Relaxed surfaces of BaRhPdPbIn (P4/nmm)

Miller indices refer to the conventional cell with roughly a = 4.8 Å, c = 10.9 Å. A slab's termination, or an adsorbate's site, needn't be the most stable one. Unless it was free, the lattice is the bulk crystal's, which may come from another functional.

A (112) slab with O added as an adsorbate (6 Ba, 6 In, 1 O, 6 Pb, 6 Pd and 6 Rh atoms), relaxed in RPBE with the first 18 atoms held:
31
Lattice="6.862 0 0 0 13.1898 0 0 0 23.2886" pbc="T T F"
In 0 11.35 6.758
Pb 1.698 2.983 7.38
Pb 5.164 2.983 7.38
Pd 0 5.256 7.354
Rh 1.965 9.625 7.408
Rh 4.897 9.625 7.408
Ba 3.431 12.649 7.353
Ba 3.431 6.593 7.567
Pd 0 0.729 8.067
In 0 7.894 8.21
In 3.431 9.796 9.58
Pd 3.431 3.487 9.754
Ba 0 10.928 10.27
Pb 1.716 1.24 10.394
Pb 5.147 1.24 10.394
Rh 1.716 7.835 10.394
Rh 5.147 7.835 10.394
Ba 0 4.742 10.519
In 3.42 5.843 11.061
Pd 3.416 12.185 11.111
In 0.05 8.189 12.495
Pd 6.845 1.601 12.673
Rh 5.385 6.065 12.847
Rh 1.62 6.112 12.977
Ba 3.472 8.777 13.315
Pb 1.762 12.729 13.505
Pb 5.065 12.679 13.471
Ba 3.324 3.093 13.596
Pd 0.008 10.605 13.634
In 6.673 4.061 14.124
O 1.795 4.728 14.471

A (112) slab with O added as an adsorbate (6 Ba, 6 In, 1 O, 6 Pb, 6 Pd and 6 Rh atoms), relaxed in RPBE with the first 18 atoms held:
31
Lattice="6.862 0 0 0 13.1898 0 0 0 23.2886" pbc="T T F"
In 0 11.35 6.758
Pb 1.698 2.983 7.38
Pb 5.164 2.983 7.38
Pd 0 5.256 7.354
Rh 1.965 9.625 7.408
Rh 4.897 9.625 7.408
Ba 3.431 12.649 7.353
Ba 3.431 6.593 7.567
Pd 0 0.729 8.067
In 0 7.894 8.21
In 3.431 9.796 9.58
Pd 3.431 3.487 9.754
Ba 0 10.928 10.27
Pb 1.716 1.24 10.394
Pb 5.147 1.24 10.394
Rh 1.716 7.835 10.394
Rh 5.147 7.835 10.394
Ba 0 4.742 10.519
In 3.431 5.848 10.931
Pd 3.431 12.19 11.121
In 0 7.932 12.582
Pd 0 1.87 12.71
Rh 2.021 6.176 13.16
Rh 4.841 6.176 13.16
Ba 3.431 9.185 13.197
Pb 1.687 12.786 13.437
Pb 5.175 12.786 13.437
Pd 0 10.528 13.474
Ba 3.431 3.067 13.651
In 0 4.479 13.874
O 3.431 5.384 14.397

A (112) slab with O added as an adsorbate (6 Ba, 6 In, 1 O, 6 Pb, 6 Pd and 6 Rh atoms), relaxed in RPBE with the first 18 atoms held:
31
Lattice="6.862 0 0 0 13.1898 0 0 0 23.2886" pbc="T T F"
In 0 11.35 6.758
Pb 1.698 2.983 7.38
Pb 5.164 2.983 7.38
Pd 0 5.256 7.354
Rh 1.965 9.625 7.408
Rh 4.897 9.625 7.408
Ba 3.431 12.649 7.353
Ba 3.431 6.593 7.567
Pd 0 0.729 8.067
In 0 7.894 8.21
In 3.431 9.796 9.58
Pd 3.431 3.487 9.754
Ba 0 10.928 10.27
Pb 1.716 1.24 10.394
Pb 5.147 1.24 10.394
Rh 1.716 7.835 10.394
Rh 5.147 7.835 10.394
Ba 0 4.742 10.519
In 3.431 5.861 11.037
Pd 3.429 12.196 11.101
In -0.001 8.187 12.483
Pd 6.861 1.604 12.67
Rh 1.416 5.982 12.924
Rh 5.446 5.981 12.925
Ba 3.431 8.497 13.511
Pb 1.787 12.723 13.508
Pb 5.065 12.73 13.509
Ba 3.431 3.354 13.559
Pd 6.851 10.625 13.582
O 3.43 5.884 13.67
In 0 4.011 14.029

A (112) slab (6 Ba, 6 In, 6 Pb, 6 Pd and 6 Rh atoms), relaxed in RPBE with the first 18 atoms held:
30
Lattice="6.862 0 0 0 13.1898 0 0 0 23.2886" pbc="T T F"
In 0 11.35 6.758
Pb 1.698 2.983 7.38
Pb 5.164 2.983 7.38
Pd 0 5.256 7.354
Rh 1.965 9.625 7.408
Rh 4.897 9.625 7.408
Ba 3.431 12.649 7.353
Ba 3.431 6.593 7.567
Pd 0 0.729 8.067
In 0 7.894 8.21
In 3.431 9.796 9.58
Pd 3.431 3.487 9.754
Ba 0 10.928 10.27
Pb 1.716 1.24 10.394
Pb 5.147 1.24 10.394
Rh 1.716 7.835 10.394
Rh 5.147 7.835 10.394
Ba 0 4.742 10.519
In 3.431 5.863 11.028
Pd 3.429 12.192 11.142
In 6.86 8.079 12.534
Pd 0.004 1.683 12.692
Rh 1.595 5.969 12.947
Rh 5.265 5.967 12.948
Ba 3.428 8.888 13.238
Ba 3.431 3.149 13.383
Pd 6.854 10.583 13.528
Pb 1.745 12.749 13.514
Pb 5.112 12.754 13.507
In 0 4.138 14.062

A (112) slab with CO added as an adsorbate (6 Ba, 1 C, 6 In, 1 O, 6 Pb, 6 Pd and 6 Rh atoms), relaxed in RPBE with the first 18 atoms held:
32
Lattice="6.862 0 0 0 13.1898 0 0 0 23.2886" pbc="T T F"
In 0 11.35 6.758
Pb 1.698 2.983 7.38
Pb 5.164 2.983 7.38
Pd 0 5.256 7.354
Rh 1.965 9.625 7.408
Rh 4.897 9.625 7.408
Ba 3.431 12.649 7.353
Ba 3.431 6.593 7.567
Pd 0 0.729 8.067
In 0 7.894 8.21
In 3.431 9.796 9.58
Pd 3.431 3.487 9.754
Ba 0 10.928 10.27
Pb 1.716 1.24 10.394
Pb 5.147 1.24 10.394
Rh 1.716 7.835 10.394
Rh 5.147 7.835 10.394
Ba 0 4.742 10.519
In 3.431 5.867 11.012
Pd 3.431 12.199 11.134
In 6.861 7.895 12.567
Pd 6.861 1.872 12.714
Ba 3.43 9.241 13.231
Rh 2.038 6.136 13.305
Rh 4.822 6.135 13.307
Ba 3.429 3.022 13.403
Pd 6.859 10.502 13.45
Pb 1.674 12.787 13.456
Pb 5.185 12.789 13.456
In 0 4.424 13.982
C 3.429 6.091 14.746
O 3.427 6.245 15.938
